Relaxed structures from a DFT study of these cases:
- RuO4 adsorbed on a full inhibitor layer of pivalic acid (bound by tBuCOOH → C5H9O2* + ½ H2; 3.8 per nm²) on bare Ru(0001)
- the reaction RuO4 → RuO3* + O* at a full inhibitor layer of pivalic acid (bound by tBuCOOH → C5H9O2* + ½ H2; 3.8 per nm²) on bare Ru(0001)
- RuO4 adsorbed on a full inhibitor layer of pivalic acid (bound by tBuCOOH → C5H9O2* + ½ H2; 3.8 per nm²), less one molecule per cell, on bare Ru(0001)
- the reaction RuO4 → RuO3* + O* at a full inhibitor layer of pivalic acid (bound by tBuCOOH → C5H9O2* + ½ H2; 3.8 per nm²), less one molecule per cell, on bare Ru(0001)

They can include metastable forms and reference structures, such as a clean host or a free molecule. Learned potentials proposed many of the starting structures, and made any amorphous part.

A slab (C25H45O14Ru101), relaxed in r2SCAN+rVV10 with the first 50 atoms held:
185
Lattice="13.485 0 0 -6.7425 11.6784 0 0 0 25" pbc="T T F"
Ru 0 1.557 6
Ru 2.697 1.557 6
Ru 5.394 1.557 6
Ru 8.091 1.557 6
Ru 10.788 1.557 6
Ru -1.349 3.893 6
Ru 1.348 3.893 6
Ru 4.045 3.893 6
Ru 6.742 3.893 6
Ru 9.439 3.893 6
Ru -2.697 6.229 6
Ru 0 6.229 6
Ru 2.697 6.229 6
Ru 5.394 6.229 6
Ru 8.091 6.229 6
Ru -4.046 8.564 6
Ru -1.349 8.564 6
Ru 1.348 8.564 6
Ru 4.045 8.564 6
Ru 6.742 8.564 6
Ru -5.394 10.9 6
Ru -2.697 10.9 6
Ru 0 10.9 6
Ru 2.697 10.9 6
Ru 5.394 10.9 6
Ru 1.348 0.779 8.126
Ru 4.045 0.779 8.126
Ru 6.742 0.779 8.126
Ru 9.439 0.779 8.126
Ru 12.136 0.779 8.126
Ru 0 3.114 8.126
Ru 2.697 3.114 8.126
Ru 5.394 3.114 8.126
Ru 8.091 3.114 8.126
Ru 10.788 3.114 8.126
Ru -1.349 5.45 8.126
Ru 1.348 5.45 8.126
Ru 4.045 5.45 8.126
Ru 6.742 5.45 8.126
Ru 9.439 5.45 8.126
Ru -2.697 7.786 8.126
Ru 0 7.786 8.126
Ru 2.697 7.786 8.126
Ru 5.394 7.786 8.126
Ru 8.091 7.786 8.126
Ru -4.046 10.121 8.126
Ru -1.349 10.121 8.126
Ru 1.348 10.121 8.126
Ru 4.045 10.121 8.126
Ru 6.742 10.121 8.126
Ru 8.096 1.551 10.245
Ru 6.749 3.899 10.235
Ru -0.013 6.238 10.228
Ru 2.679 6.226 10.246
Ru 8.096 6.229 10.245
Ru 1.332 8.569 10.247
Ru 4.042 8.563 10.216
Ru 6.735 8.567 10.242
Ru 2.706 10.892 10.245
Ru 5.399 1.546 10.26
Ru 0.002 1.552 10.262
Ru 2.7 1.561 10.28
Ru 10.795 1.561 10.254
Ru -1.345 3.899 10.265
Ru 1.357 3.914 10.265
Ru 4.046 3.873 10.253
Ru 9.448 3.887 10.251
Ru -2.692 6.229 10.26
Ru 5.401 6.237 10.252
Ru -4.052 8.573 10.265
Ru -1.364 8.576 10.278
Ru -5.388 10.911 10.263
Ru -2.7 10.897 10.285
Ru -0.008 10.897 10.261
Ru 5.395 10.898 10.265
Ru 1.341 0.784 12.332
Ru 4.084 0.819 12.339
Ru 6.784 0.769 12.275
Ru 9.418 0.778 12.262
Ru 12.11 0.771 12.317
Ru 0.012 3.089 12.285
Ru 5.457 3.073 12.289
Ru 8.107 3.1 12.263
Ru 10.798 3.112 12.336
Ru -1.405 5.429 12.341
Ru 4.223 5.352 12.327
Ru 9.479 5.402 12.267
Ru 6.784 5.451 12.279
Ru -0.022 7.773 12.307
Ru 2.707 7.831 12.345
Ru 5.332 7.811 12.331
Ru 8.057 7.777 12.274
Ru -4.058 10.144 12.327
Ru 1.342 10.113 12.305
Ru 4.046 10.095 12.278
Ru 6.719 10.119 12.277
Ru 2.646 3.211 12.358
Ru -2.779 7.761 12.352
Ru -1.311 10.107 12.353
Ru 1.324 5.418 12.456
O -0.153 6.287 13.616
O 3.942 8.014 13.914
O 1.996 4.382 14.018
O 4.597 5.396 14.217
O 5.608 2.857 14.344
Ru 2.927 6.228 14.253
O 8.04 7.583 14.321
O 1.327 0.527 14.407
O 11.678 0.742 14.393
O 4.208 1.113 14.432
O 10.831 2.814 14.423
O -3.233 7.258 14.448
O -0.972 9.788 14.446
O 1.258 10.012 14.392
O -4.236 10.296 14.39
C 9.081 7.159 14.915
C 0.178 9.635 14.945
C 11.039 1.681 14.952
C 4.833 2.074 14.967
H 9.394 4.548 14.993
H 7.639 4.906 14.954
C -4.961 11.162 14.962
H 8.616 0.545 15.321
H 1.113 7.086 15.401
H 6.958 9.121 15.429
H 6.027 10.636 15.421
H 8.517 2.305 15.479
C 8.543 4.914 15.575
H -1.299 7.546 15.921
H 2.383 8.305 15.857
C 8.851 1.394 15.973
H 2.449 2.383 16.011
C 6.714 10.017 15.999
H 3.198 3.971 16.092
C 1.438 7.842 16.144
C 8.8 6.312 16.159
H 6.675 6.782 16.208
H 3.802 10.939 16.229
C 10.357 1.426 16.295
C 0.332 8.91 16.287
C -5.492 10.812 16.349
C 4.598 2.356 16.447
H 8.376 4.222 16.401
H 5.584 4.286 16.434
C 3.195 2.976 16.539
H -4.206 9.074 16.535
H 0.285 1.065 16.599
H -2.605 5.894 16.615
H 4.062 0.283 16.73
C -0.976 8.254 16.682
H 10.508 3.533 16.816
H -1.767 8.998 16.791
C 10.751 0.092 16.907
H 8.288 1.267 16.902
H 6.626 2.951 16.944
C 7.525 6.732 16.891
H 6.208 9.709 16.918
C 5.614 3.352 16.995
C -3.504 6.251 17.117
H 1.559 7.323 17.098
C -4.527 9.926 17.129
H 1.7 10.413 17.058
H 11.806 0.072 17.161
C 0.9 0.369 17.17
H 5.709 0.674 17.215
C 4.68 1.038 17.209
C 10.696 2.562 17.263
H 7.634 7.695 17.384
C 0.78 9.913 17.353
H -3.637 10.474 17.438
H 1.799 0.892 17.494
H 0.008 10.662 17.527
H 11.748 2.517 17.554
H 2.908 3.065 17.59
H -3.293 7.228 17.55
H -0.852 7.728 17.631
H 7.307 5.983 17.656
H 3.438 11.622 17.828
H 9.743 5.564 17.933
H 5.379 3.561 18.043
H -5.019 9.566 18.035
H 0.355 0.062 18.066
H 4.356 1.172 18.244
H 10.09 2.466 18.168
H 0.956 9.385 18.294
